Relaxed structures from a DFT study of the Σ5 (001) twist grain boundary in rock-salt ZrN

They can include metastable forms and reference structures, such as a clean host or a free molecule. Learned potentials proposed many of the starting structures, and made any amorphous part.

One form of the boundary (63 N and 63 Zr atoms), relaxed in r2SCAN:
126
Lattice="7.2509 0 0.0008 0 7.2509 -0.0022 -2.1725 3.6335 30.0226" pbc="T T T"
N 0 0 0
N 2.904 1.444 0.001
Zr 0.725 2.164 0.001
Zr 3.625 3.625 0
N 1.448 4.348 0.016
Zr 6.53 5.078 0
N 4.35 5.798 0
Zr 2.179 6.531 0.05
N 5.078 0.726 2.283
Zr 2.927 1.457 2.305
N 0.725 2.177 2.296
Zr 5.799 2.899 2.289
N 3.628 3.625 2.296
Zr 1.428 4.341 2.306
N 6.524 5.075 2.296
Zr 4.363 5.779 2.304
N 2.177 6.527 2.329
Zr -0.01 7.279 2.305
N 5.8 2.901 4.44
Zr 2.177 6.53 4.487
Zr 5.017 0.694 4.59
N 2.933 1.476 4.61
Zr 0.754 2.117 4.578
Zr 3.599 3.683 4.58
N 1.419 4.328 4.615
Zr 6.589 5.111 4.578
N 4.379 5.771 4.608
N -0.023 7.285 4.61
N 1.255 1.698 6.952
Zr 3.376 1.898 6.991
Zr 0.975 3.907 6.994
N 3.099 4.104 6.951
Zr 4.799 5.326 6.991
N -0.245 5.608 6.956
N 4.598 7.448 6.955
Zr -0.446 7.731 6.995
Zr 1.449 1.435 9.244
Zr 2.907 4.369 9.243
Zr 0.024 5.799 9.247
Zr 4.331 7.254 9.243
N 3.634 2.184 9.276
Zr 5.802 2.902 9.329
N 0.721 3.62 9.276
N 5.085 5.071 9.275
N 6.52 7.982 9.276
N 2.177 6.526 9.385
N 5.804 2.9 11.543
Zr 0.739 3.644 11.55
Zr -0.703 7.968 11.544
N 1.447 1.45 11.567
Zr 3.619 2.156 11.552
N 2.909 4.35 11.566
Zr 5.058 5.085 11.551
N 0 5.796 11.567
Zr 2.177 6.526 11.611
N 4.356 7.257 11.567
N 3.627 2.171 13.847
Zr 5.81 2.897 13.848
N 0.727 3.629 13.847
N 5.077 5.076 13.847
Zr 2.905 4.347 13.892
Zr -0.006 5.804 13.885
N 2.179 6.526 13.865
Zr 4.359 7.256 13.885
N -0.72 7.975 13.861
Zr 1.45 8.698 13.885
Zr 3.632 2.177 16.139
Zr 0.723 3.619 16.139
Zr 5.088 5.071 16.139
Zr 2.177 6.529 16.132
N 5.802 2.9 16.163
N 2.902 4.349 16.159
N 0.005 5.8 16.177
N 4.355 7.247 16.177
Zr -0.728 7.978 16.176
N 1.455 8.704 16.177
Zr 2.905 4.349 18.413
Zr 5.785 2.907 18.48
N 0.726 3.618 18.457
N 5.081 5.079 18.457
Zr 0.024 5.79 18.473
N 2.173 6.525 18.458
Zr 4.343 7.231 18.474
N -0.723 7.975 18.481
Zr 1.463 8.719 18.472
N 3.635 9.425 18.457
N 2.905 4.349 20.639
N -1.438 2.893 20.748
N -0.003 5.804 20.749
N 4.36 7.255 20.748
Zr -0.72 7.973 20.695
N 1.448 8.691 20.748
Zr 0.751 3.621 20.781
Zr 5.058 5.076 20.777
Zr 2.175 6.506 20.781
Zr 3.633 9.44 20.78
Zr 5.528 3.144 23.029
Zr 0.283 5.549 23.033
Zr 4.107 6.969 23.03
Zr 1.706 8.977 23.033
N 0.484 3.427 23.069
N 5.327 5.267 23.068
N 1.983 6.771 23.073
N 3.827 9.178 23.072
N 5.105 3.59 25.414
N 0.703 5.104 25.416
Zr -1.507 5.764 25.446
N 3.663 6.547 25.409
Zr 1.483 7.192 25.444
Zr 4.328 8.758 25.446
N 2.149 9.4 25.414
Zr 0.065 10.182 25.434
Zr 2.904 4.345 25.537
N -0.719 7.974 25.584
Zr 5.092 3.596 27.719
N 2.905 4.349 27.695
Zr 0.718 5.096 27.72
N -1.442 5.801 27.728
Zr 3.654 6.534 27.718
N 1.454 7.251 27.728
Zr -0.717 7.977 27.735
N 4.357 8.698 27.728
Zr 2.155 9.418 27.719
N 0.004 10.15 27.741
Zr 2.903 4.344 29.974
N 3.633 6.527 30.008

One form of the boundary (114 N and 114 Zr atoms), relaxed in r2SCAN:
228
Lattice="7.2509 0 -0.0004 0 14.5019 0.0009 3.1275 6.0794 27.6323" pbc="T T T"
N 6.176 0.363 1.143
N 4.712 3.267 1.123
N 0.357 4.718 1.135
Zr 5.437 5.44 1.092
N 3.263 6.173 1.133
Zr 1.066 6.877 1.138
N 6.16 7.617 1.138
Zr 5.439 12.681 1.098
Zr 4.003 1.063 1.17
N 1.816 1.809 1.17
Zr 6.885 2.565 1.153
Zr 2.552 3.996 1.16
Zr 3.991 8.335 1.168
N 1.807 9.068 1.197
Zr 6.878 9.811 1.182
N 4.713 10.512 1.178
Zr 2.561 11.246 1.194
N 0.371 11.956 1.168
N 3.262 13.412 1.166
Zr 1.075 14.127 1.182
N 5.43 5.434 3.328
N 5.458 12.688 3.349
N 3.992 1.093 3.446
Zr 1.82 1.818 3.352
N 6.906 2.55 3.437
N 2.534 3.987 3.434
Zr 3.265 6.157 3.437
Zr 6.13 7.566 3.414
Zr 4.724 3.29 3.453
Zr 7.593 4.722 3.463
N 1.062 6.895 3.463
N 3.978 8.349 3.458
Zr 1.794 9.06 3.549
N 6.889 9.796 3.516
Zr 4.732 10.541 3.518
N 2.541 11.226 3.472
Zr 7.601 11.972 3.492
Zr 3.313 13.412 3.492
N 1.11 14.142 3.45
Zr 6.176 14.857 3.466
N 6.176 7.736 5.595
Zr 6.679 2.86 5.727
N 4.551 3.054 5.73
Zr 2.791 4.248 5.709
N 7.86 4.621 5.705
N 3.027 6.322 5.702
Zr 4.111 8.123 5.713
N 1.648 8.95 5.698
Zr 2.807 11.402 5.749
N 7.839 11.82 5.749
N 3.073 13.576 5.733
Zr 0.863 13.939 5.73
N 6.359 15.115 5.731
Zr 4.245 15.355 5.718
Zr 0.796 6.843 5.794
Zr 6.842 9.891 5.842
N 4.635 10.267 5.767
N 4.588 7.778 8.046
Zr 4.191 2.761 8.084
N 6.269 3.399 8.06
Zr 1.083 4.133 8.102
N 3.345 4.803 8.08
Zr 5.586 5.682 8.117
N 7.733 6.291 8.063
Zr 2.659 6.807 8.128
Zr 4.324 9.975 8.105
N 6.334 10.673 8.089
Zr 1.073 11.492 8.123
N 3.366 12.013 8.088
N 7.737 13.575 8.078
Zr 2.717 14.119 8.104
N 4.737 15.023 8.079
Zr 6.864 15.613 8.102
Zr 5.534 12.852 8.181
N 5.537 5.585 10.285
Zr 7.707 6.381 10.322
Zr 4.849 7.799 10.306
N 5.549 12.818 10.333
N 4.109 2.688 10.374
Zr 6.299 3.389 10.353
N 8.423 4.151 10.376
Zr 3.335 4.819 10.366
N 2.658 7.019 10.366
N 4.113 9.924 10.372
Zr 6.324 10.579 10.364
N 1.198 11.374 10.394
Zr 3.361 12.051 10.378
Zr 7.734 13.571 10.376
N 2.65 14.248 10.383
Zr 4.775 15.027 10.383
N 6.965 15.712 10.392
Zr 1.91 16.441 10.447
N 7.004 8.476 10.458
Zr 1.878 9.174 10.455
Zr 5.559 5.598 12.615
Zr 2.642 7.023 12.634
Zr 4.125 9.906 12.641
Zr 5.541 12.829 12.642
Zr 4.094 17.175 12.647
N 6.27 3.404 12.675
Zr 8.449 4.127 12.656
N 3.388 4.852 12.682
N 7.724 6.312 12.671
N 4.819 7.747 12.663
Zr 6.99 8.472 12.723
N 1.94 9.199 12.667
N 6.283 10.648 12.684
Zr 8.446 11.373 12.667
N 3.372 12.094 12.652
N 7.713 13.562 12.688
Zr 2.642 14.285 12.652
N 4.825 15.003 12.701
Zr 6.999 15.732 12.66
N 1.919 16.451 12.701
N 8.457 4.132 14.931
N 5.552 5.58 14.931
N 2.664 7.021 14.944
N 4.094 9.935 14.948
Zr 3.387 12.111 14.909
N 6.989 15.731 14.95
Zr 6.283 3.408 14.985
Zr 3.378 4.851 14.972
Zr 7.735 6.298 14.981
Zr 4.835 7.754 14.99
N 7.005 8.489 14.98
Zr 1.931 9.21 14.965
Zr 6.251 10.677 14.991
N 8.437 11.384 14.965
N 5.557 12.836 14.969
Zr 7.735 13.56 14.999
N 2.653 14.271 14.961
Zr 4.818 14.985 15.017
Zr 1.927 16.456 14.977
N 4.107 17.179 14.957
Zr 8.467 4.142 17.185
N 3.412 4.871 17.24
Zr 5.602 5.556 17.249
N 7.727 6.335 17.249
N 9.179 9.208 17.238
Zr 8.498 11.409 17.177
N 3.373 12.107 17.174
Zr 2.643 7.012 17.256
N 4.828 7.765 17.299
Zr 7.015 8.532 17.254
Zr 4.053 10.004 17.268
N 6.263 10.659 17.26
Zr 5.528 12.784 17.326
N 7.719 13.564 17.267
Zr 2.67 14.202 17.311
N 4.84 14.998 17.347
Zr 7.042 15.764 17.266
N 1.953 16.432 17.256
Zr 4.077 17.194 17.279
N 6.267 17.895 17.259
Zr 3.513 4.97 19.53
Zr 7.659 6.464 19.529
Zr 4.843 7.731 19.452
N 7.011 8.57 19.544
Zr 9.304 9.091 19.509
N 4.043 9.91 19.544
Zr 6.053 10.608 19.527
Zr 7.718 13.775 19.504
Zr 4.791 14.901 19.515
Zr 9.293 16.45 19.53
Zr 6.186 17.822 19.548
N 5.639 5.56 19.553
N 2.639 7.008 19.554
N 5.788 12.805 19.586
N 2.644 14.292 19.569
N 7.032 15.78 19.552
N 4.108 17.184 19.572
Zr 3.535 10.692 21.79
Zr 9.581 13.74 21.838
Zr 6.132 5.228 21.914
N 4.018 5.468 21.902
Zr 9.513 6.644 21.902
N 7.304 7.007 21.899
N 2.538 8.763 21.884
Zr 7.57 9.181 21.884
N 5.742 10.316 21.865
N 8.729 11.633 21.934
Zr 6.265 12.46 21.919
N 7.35 14.261 21.93
N 2.517 15.962 21.927
Zr 7.586 16.335 21.923
N 5.825 17.529 21.902
Zr 3.698 17.723 21.905
N 4.201 12.847 22.038
Zr 7.064 7.171 24.14
Zr 2.776 8.611 24.141
Zr 5.645 10.042 24.114
N 3.488 10.787 24.116
Zr 8.583 11.523 24.084
Zr 4.201 5.726 24.166
N 9.267 6.441 24.182
N 7.835 9.357 24.16
N 6.398 12.234 24.174
Zr 4.247 13.017 24.218
N 9.314 13.688 24.169
Zr 7.112 14.426 24.195
Zr 2.784 15.861 24.17
N 7.843 16.596 24.198
Zr 5.652 17.293 24.18
N 3.471 18.033 24.195
N 6.385 19.49 24.187
N 4.919 7.895 24.283
N 4.947 15.149 24.304
Zr 8.556 18.765 24.28
Zr 7.816 9.337 26.438
Zr 3.499 10.772 26.45
N 8.57 11.515 26.435
Zr 9.301 6.456 26.45
N 7.115 7.171 26.466
Zr 4.938 7.902 26.534
N 10.006 8.627 26.465
N 5.664 10.071 26.454
Zr 6.386 12.248 26.465
N 4.217 12.966 26.494
Zr 9.31 13.706 26.494
N 7.113 14.41 26.499
Zr 4.939 15.143 26.54
N 10.02 15.865 26.497
Zr 7.824 16.587 26.472
N 5.665 17.316 26.509
Zr 3.492 18.018 26.479
N 8.561 18.774 26.462
Zr 6.374 19.52 26.462
N 4.201 20.22 26.489

One form of the boundary (65 N and 65 Zr atoms), relaxed in r2SCAN:
130
Lattice="7.2509 0 0.0008 0 7.2509 -0.0039 0.7489 -0.7331 30.8348" pbc="T T T"
Zr 2.539 0.364 1.121
N 0.362 1.089 1.119
N 3.262 2.539 1.119
N 6.165 3.987 1.13
N 1.812 5.434 1.119
N 4.715 6.888 1.138
Zr 5.438 1.815 1.164
Zr 1.084 3.26 1.172
Zr 3.991 4.715 1.164
Zr 6.89 6.158 1.163
Zr 0.394 1.073 3.43
Zr 3.249 2.512 3.43
Zr 1.826 5.465 3.432
Zr 4.688 6.901 3.424
N 2.539 0.361 3.508
N 5.438 1.796 3.454
N 1.105 3.261 3.453
Zr 6.165 3.985 3.455
N 3.973 4.713 3.454
N 6.892 6.179 3.455
Zr 5.492 1.821 5.633
Zr 1.082 3.315 5.632
Zr 4 4.66 5.633
Zr 6.832 6.156 5.635
N 0.374 1.066 5.695
N 3.242 2.527 5.698
N 1.835 5.449 5.695
N 4.704 6.91 5.697
Zr 2.542 0.358 5.921
N 6.165 3.986 5.96
N 2.548 0.351 8.303
Zr 6.175 3.98 8.365
Zr 4.716 1.02 8.637
N 6.878 1.812 8.571
Zr 1.878 2.517 8.634
N 4.009 3.273 8.57
N 1.09 4.678 8.566
Zr 3.22 5.434 8.64
N 5.474 6.142 8.565
Zr 0.385 6.93 8.638
Zr 2.55 0.352 10.8
N 4.743 1.079 10.826
Zr 6.89 1.827 10.835
N 1.823 2.543 10.826
Zr 4.027 3.261 10.834
N 6.176 3.976 10.775
Zr 1.076 4.688 10.835
N 3.278 5.409 10.828
Zr 5.461 6.126 10.837
N 0.358 6.874 10.827
N 2.551 0.35 13.117
Zr 4.725 1.076 13.115
N 6.902 1.799 13.128
Zr 1.824 2.521 13.127
N 4 3.251 13.129
N 1.102 4.701 13.128
Zr 3.278 5.432 13.115
N 5.451 6.152 13.13
Zr 0.379 6.873 13.116
Zr 6.175 3.978 13.161
Zr 2.554 0.351 15.426
N 4.726 1.073 15.417
Zr 6.902 1.798 15.417
N 1.828 2.524 15.4
Zr 4.002 3.251 15.417
N 6.175 3.977 15.435
Zr 1.101 4.703 15.418
N 3.277 5.428 15.417
Zr 5.45 6.15 15.408
N 0.376 6.876 15.413
Zr 7.624 -0.371 17.718
N 2.552 0.349 17.704
Zr 4.726 1.069 17.719
N 6.901 1.8 17.706
Zr 1.828 2.523 17.673
N 4.003 3.25 17.706
Zr 6.179 3.981 17.708
N 1.101 4.702 17.706
Zr 3.278 5.425 17.719
N 5.452 6.152 17.717
N 7.645 -0.373 20.007
Zr 2.542 0.375 19.997
N 4.726 1.092 20.006
Zr 6.928 1.813 19.999
Zr 3.976 3.241 20
N 6.18 3.958 20.008
Zr 1.113 4.674 19.999
N 3.26 5.422 20.008
Zr 5.454 6.149 20.034
N 1.828 2.526 20.06
Zr 7.619 -0.429 22.197
Zr 4.784 1.067 22.195
Zr 6.126 3.984 22.2
Zr 3.287 5.481 22.197
N 2.529 0.359 22.269
N 6.913 1.823 22.268
N 3.995 3.228 22.265
N 1.125 4.689 22.263
Zr 1.828 2.522 22.469
N 5.455 6.15 22.532
N 1.838 2.515 24.875
Zr 5.461 6.143 24.913
N 3.299 -0.409 25.138
N 6.168 1.052 25.139
N 4.762 3.974 25.137
N 7.63 5.436 25.139
Zr 1.171 0.345 25.199
Zr 4.003 1.841 25.201
Zr 6.921 3.186 25.202
Zr 2.511 4.68 25.201
N 5.464 6.14 27.326
Zr 3.315 -0.4 27.41
N 1.112 0.322 27.379
Zr 6.178 1.037 27.403
N 4.03 1.788 27.38
Zr 1.838 2.516 27.38
N 6.899 3.24 27.381
Zr 4.755 3.99 27.404
N 2.565 4.705 27.38
Zr 7.609 5.428 27.404
N 3.289 -0.387 29.696
Zr 1.113 0.343 29.671
N 6.191 1.067 29.716
Zr 4.013 1.786 29.671
N 1.839 2.514 29.704
Zr 6.919 3.241 29.662
N 4.741 3.962 29.716
Zr 2.565 4.686 29.671
N 7.641 5.412 29.715
Zr 5.464 6.137 29.713

One form of the boundary (65 N and 65 Zr atoms), relaxed in r2SCAN:
130
Lattice="7.2509 0 0.0008 0 7.2509 0.0055 -0.7199 2.1304 30.827" pbc="T T T"
N 3.987 1.087 1.119
Zr 1.813 1.812 1.13
N 6.89 2.539 1.12
N 2.539 3.987 1.119
N 5.438 5.438 1.148
N 1.087 6.889 1.119
Zr 6.167 0.362 1.163
Zr 4.709 3.264 1.163
Zr 0.362 4.709 1.163
Zr 3.264 6.168 1.163
Zr 3.962 1.104 3.431
Zr 6.915 2.522 3.432
Zr 2.522 3.962 3.431
Zr 5.439 5.438 3.447
Zr 1.103 6.915 3.431
N 6.165 0.378 3.454
N 1.813 1.813 3.505
N 4.713 3.248 3.455
N 0.378 4.712 3.456
N 3.247 6.164 3.454
Zr 4.768 3.271 5.635
Zr 0.356 4.771 5.637
Zr 3.273 6.108 5.634
Zr 6.106 7.605 5.636
N 3.977 1.109 5.699
N 6.899 2.518 5.696
N 2.517 3.977 5.697
N 1.108 6.9 5.697
Zr 1.812 1.811 5.913
N 5.438 5.437 5.955
N 1.815 1.802 8.298
Zr 5.442 5.43 8.367
Zr 6.902 1.133 8.634
Zr 3.981 2.47 8.633
N 6.143 3.263 8.564
Zr 1.145 3.966 8.631
N 3.275 4.725 8.565
N 0.356 6.128 8.56
Zr 2.484 6.886 8.634
N 4.74 7.593 8.566
N 6.875 1.073 10.824
Zr 1.816 1.804 10.795
N 4.009 2.53 10.823
Zr 6.156 3.278 10.83
N 1.089 3.995 10.824
Zr 3.292 4.711 10.829
N 5.441 5.427 10.772
Zr 0.342 6.14 10.83
N 2.544 6.86 10.824
Zr 4.726 7.577 10.832
Zr 6.895 1.073 13.113
N 1.817 1.801 13.112
Zr 3.991 2.527 13.112
N 6.168 3.251 13.123
Zr 1.09 3.972 13.123
N 3.266 4.702 13.124
N 0.368 6.153 13.123
Zr 2.543 6.883 13.112
N 4.717 7.604 13.125
Zr 5.441 5.429 13.157
N -0.358 1.077 15.413
Zr 1.819 1.803 15.422
N 3.991 2.525 15.413
Zr 6.168 3.25 15.413
N 1.094 3.976 15.396
Zr 3.267 4.702 15.413
N 5.441 5.428 15.429
Zr 0.367 6.155 15.413
N 2.543 6.88 15.413
Zr 4.715 7.602 15.404
N 1.818 1.801 17.7
Zr 3.992 2.521 17.714
N 6.167 3.252 17.703
Zr 1.093 3.975 17.669
N 3.269 4.703 17.702
Zr 5.445 5.433 17.702
N 0.367 6.154 17.702
Zr 2.544 6.878 17.714
N 4.718 7.604 17.714
Zr -0.361 8.331 17.713
Zr 1.808 1.827 19.994
N 3.991 2.545 20.001
Zr 6.193 3.265 19.996
Zr 3.243 4.694 19.997
N 5.446 5.41 20.002
Zr 0.378 6.127 19.995
N 2.525 6.875 20.002
Zr 4.719 7.601 20.03
N -0.34 8.331 20.001
N 1.094 3.978 20.054
Zr 4.051 2.519 22.192
Zr 5.39 5.438 22.195
Zr 2.554 6.934 22.193
Zr -0.367 8.272 22.191
N 1.795 1.812 22.259
N 6.179 3.276 22.265
N 3.26 4.68 22.261
N 0.392 6.142 22.261
Zr 1.092 3.974 22.458
N 4.72 7.602 22.528
N 1.096 3.968 24.871
Zr 4.722 7.594 24.913
N 5.426 2.505 25.128
N 4.018 5.428 25.128
N -0.365 6.887 25.13
N 2.558 8.296 25.127
Zr 0.429 1.8 25.189
Zr 3.262 3.297 25.192
Zr 6.179 4.634 25.188
Zr 1.766 6.133 25.191
N 4.722 7.592 27.321
Zr 5.431 2.49 27.395
N 3.287 3.241 27.371
Zr 1.096 3.967 27.379
N 6.157 4.693 27.37
Zr 4.013 5.443 27.394
N 1.822 6.157 27.371
Zr -0.38 6.882 27.393
Zr 2.572 8.301 27.395
N 0.37 9.027 27.371
N 5.448 2.516 29.706
Zr 3.271 3.237 29.662
N 1.096 3.967 29.677
Zr 6.173 4.696 29.662
N 3.996 5.418 29.706
Zr 1.826 6.141 29.662
N -0.355 6.866 29.706
Zr 4.722 7.592 29.696
N 2.548 8.318 29.706
Zr 0.367 9.043 29.663

One form of the boundary (116 N and 116 Zr atoms), relaxed in r2SCAN:
232
Lattice="7.2509 0 0.0015 0 14.5019 0.0001 2.8892 5.7977 27.7433" pbc="T T T"
N 6.168 0.36 1.145
N 4.708 3.258 1.139
N 0.351 4.713 1.14
N 3.268 6.169 1.133
Zr 1.086 6.884 1.139
N 6.169 7.618 1.146
Zr 3.995 8.341 1.134
N 1.812 9.07 1.118
N 4.711 10.517 1.146
N 0.371 11.955 1.143
Zr 5.439 12.689 1.087
Zr 3.991 1.058 1.187
N 1.812 1.803 1.173
Zr 6.885 2.543 1.171
Zr 2.532 3.988 1.169
Zr 5.439 5.447 1.183
Zr 6.875 9.802 1.152
Zr 2.566 11.252 1.159
N 3.258 13.411 1.154
Zr 1.074 14.127 1.179
N 5.441 12.686 3.337
Zr 1.804 1.801 3.383
N 6.877 2.531 3.439
N 2.534 3.982 3.447
Zr 0.37 4.697 3.44
Zr 3.244 6.167 3.42
N 1.086 6.904 3.446
Zr 6.183 7.635 3.434
N 3.99 8.35 3.438
N 2.543 11.242 3.447
N 3.983 1.079 3.465
Zr 4.69 3.227 3.456
N 5.437 5.439 3.481
Zr 1.827 9.092 3.476
N 6.902 9.782 3.453
Zr 4.73 10.56 3.459
Zr 7.592 11.95 3.459
Zr 3.286 13.418 3.502
N 1.092 14.124 3.453
Zr 6.162 14.82 3.465
Zr 5.439 5.453 5.646
N 1.852 9.009 5.586
Zr 6.726 2.729 5.696
Zr 2.644 4.106 5.72
N 3.218 6.185 5.747
Zr 1.026 6.862 5.737
N 6.209 7.661 5.737
Zr 4.013 8.219 5.697
Zr 6.8 9.903 5.731
N 4.649 10.338 5.735
Zr 2.778 11.367 5.719
Zr 0.809 13.862 5.718
Zr 4.205 15.358 5.734
N 4.615 3.188 5.755
N 7.649 4.703 5.754
N 7.825 11.772 5.753
N 3.009 13.601 5.778
N 6.321 15.059 5.759
Zr 4.075 2.652 8.124
N 6.228 3.085 8.135
Zr 8.097 4.127 8.138
N 3.048 4.52 8.118
N 7.866 6.357 8.097
N 4.558 7.807 8.112
Zr 6.67 8.116 8.137
N 6.256 10.438 8.116
N 3.225 11.95 8.116
N 7.66 13.433 8.117
Zr 2.603 14.106 8.141
N 4.667 14.909 8.13
Zr 2.818 6.616 8.153
Zr 4.141 9.977 8.191
Zr 0.979 11.352 8.156
Zr 5.437 12.692 8.235
Zr 6.863 15.466 8.177
N 1.774 1.749 8.282
N 3.976 2.532 10.409
Zr 6.146 3.312 10.402
N 8.329 3.992 10.414
Zr 3.283 4.698 10.409
Zr 7.594 6.169 10.376
N 2.534 6.878 10.422
Zr 4.709 7.572 10.413
N 6.892 8.33 10.411
N 4 9.779 10.439
Zr 6.191 10.479 10.426
N 1.09 11.229 10.44
Zr 3.25 11.936 10.436
N 5.436 12.688 10.402
Zr 7.63 13.416 10.44
N 2.533 14.15 10.424
Zr 4.69 14.886 10.44
N 6.886 15.6 10.428
Zr 1.797 16.346 10.389
N 5.435 5.438 10.517
Zr 1.818 9.05 10.489
N 6.167 3.265 12.713
Zr 8.313 3.998 12.712
N 3.253 4.706 12.721
N 7.615 6.159 12.708
Zr 2.553 6.877 12.702
N 4.709 7.611 12.738
Zr 6.887 8.312 12.698
N 1.813 9.056 12.73
Zr 3.982 9.795 12.706
N 6.161 10.507 12.736
Zr 8.336 11.241 12.722
N 3.265 11.962 12.738
Zr 5.434 12.695 12.687
N 7.608 13.418 12.742
Zr 2.537 14.133 12.718
N 4.705 14.868 12.704
Zr 6.882 15.587 12.725
N 1.81 16.319 12.741
Zr 3.999 17.052 12.72
Zr 5.436 5.432 12.771
Zr 6.147 3.247 15.023
N 8.336 3.981 15.002
Zr 3.264 4.712 15.018
N 5.44 5.432 15.038
Zr 7.609 6.167 15.025
N 2.538 6.882 15.001
N 6.881 8.337 15.004
Zr 1.81 9.058 15.021
N 3.985 9.793 15.007
Zr 6.164 10.505 15.037
N 8.333 11.244 15.012
Zr 3.259 11.988 15.045
N 5.437 12.689 15.005
Zr 7.593 13.423 15.041
N 2.531 14.141 15.034
Zr 4.71 14.867 14.971
N 6.893 15.594 15.022
Zr 1.833 16.302 15.031
N 3.979 17.035 15.03
Zr 4.712 7.605 15.055
N 4.71 14.862 17.226
N 3.26 4.7 17.315
Zr 5.456 5.413 17.303
N 7.612 6.15 17.319
Zr 2.516 6.884 17.302
N 4.71 7.612 17.34
Zr 6.896 8.364 17.306
N 1.804 9.071 17.301
Zr 3.955 9.82 17.316
N 6.146 10.521 17.304
Zr 8.327 11.249 17.253
N 3.254 11.97 17.332
Zr 5.437 12.727 17.329
N 7.612 13.422 17.321
Zr 6.863 15.601 17.334
N 1.817 16.308 17.329
Zr 3.999 16.988 17.341
N 6.17 17.768 17.334
Zr 8.349 3.954 17.354
Zr 2.552 14.131 17.366
Zr 4.709 7.608 19.508
N 8.372 18.551 19.461
Zr 3.283 4.834 19.566
N 5.479 5.391 19.612
Zr 7.543 6.194 19.602
N 2.486 6.867 19.626
N 6.921 8.35 19.627
Zr 9.166 8.948 19.587
N 3.89 9.862 19.626
Zr 6.005 10.323 19.552
Zr 3.476 12.184 19.605
N 5.588 12.493 19.631
Zr 7.328 13.684 19.59
N 2.28 13.943 19.645
N 7.098 15.78 19.624
Zr 2.049 16.172 19.605
N 3.918 17.215 19.607
Zr 6.071 17.648 19.619
Zr 5.94 4.942 22.009
N 3.825 5.241 21.984
Zr 9.337 6.438 22.024
N 7.136 6.699 21.965
N 2.321 8.528 21.99
Zr 7.368 8.933 22.024
N 5.497 9.962 22.008
Zr 3.346 10.397 22.012
Zr 6.132 12.081 22.046
N 3.937 12.638 22.006
Zr 9.12 13.438 22.005
N 6.928 14.115 21.996
N 2.497 15.597 21.989
Zr 7.501 16.194 22.023
N 5.531 17.112 21.987
Zr 3.42 17.571 22.047
Zr 4.707 14.847 22.097
N 8.293 11.291 22.157
Zr 6.86 6.882 24.241
Zr 3.983 5.48 24.278
N 9.054 6.176 24.29
Zr 2.554 8.349 24.283
N 7.603 9.058 24.295
Zr 5.416 9.74 24.284
N 3.243 10.518 24.289
Zr 8.319 11.208 24.266
N 6.156 11.949 24.305
Zr 3.963 12.665 24.309
N 9.06 13.396 24.297
Zr 6.902 14.132 24.323
N 4.708 14.861 24.262
Zr 9.776 15.603 24.303
N 7.612 16.318 24.296
Zr 5.456 17.073 24.287
N 3.269 17.769 24.304
N 6.163 19.221 24.278
N 4.705 7.613 24.405
Zr 8.342 18.499 24.359
Zr 9.072 6.173 26.564
N 6.888 6.888 26.588
N 9.774 8.345 26.6
Zr 7.58 9.048 26.583
N 5.435 9.783 26.597
Zr 3.271 10.498 26.591
N 8.334 11.23 26.625
Zr 6.151 11.959 26.608
N 3.977 12.682 26.596
Zr 9.06 13.416 26.604
N 6.878 14.131 26.609
Zr 4.706 14.853 26.56
N 9.794 15.587 26.602
Zr 7.614 16.312 26.574
N 5.437 17.041 26.604
Zr 3.261 17.757 26.572
N 8.334 18.497 26.57
Zr 6.155 19.242 26.556
N 3.978 19.94 26.597
Zr 4.707 7.611 26.656
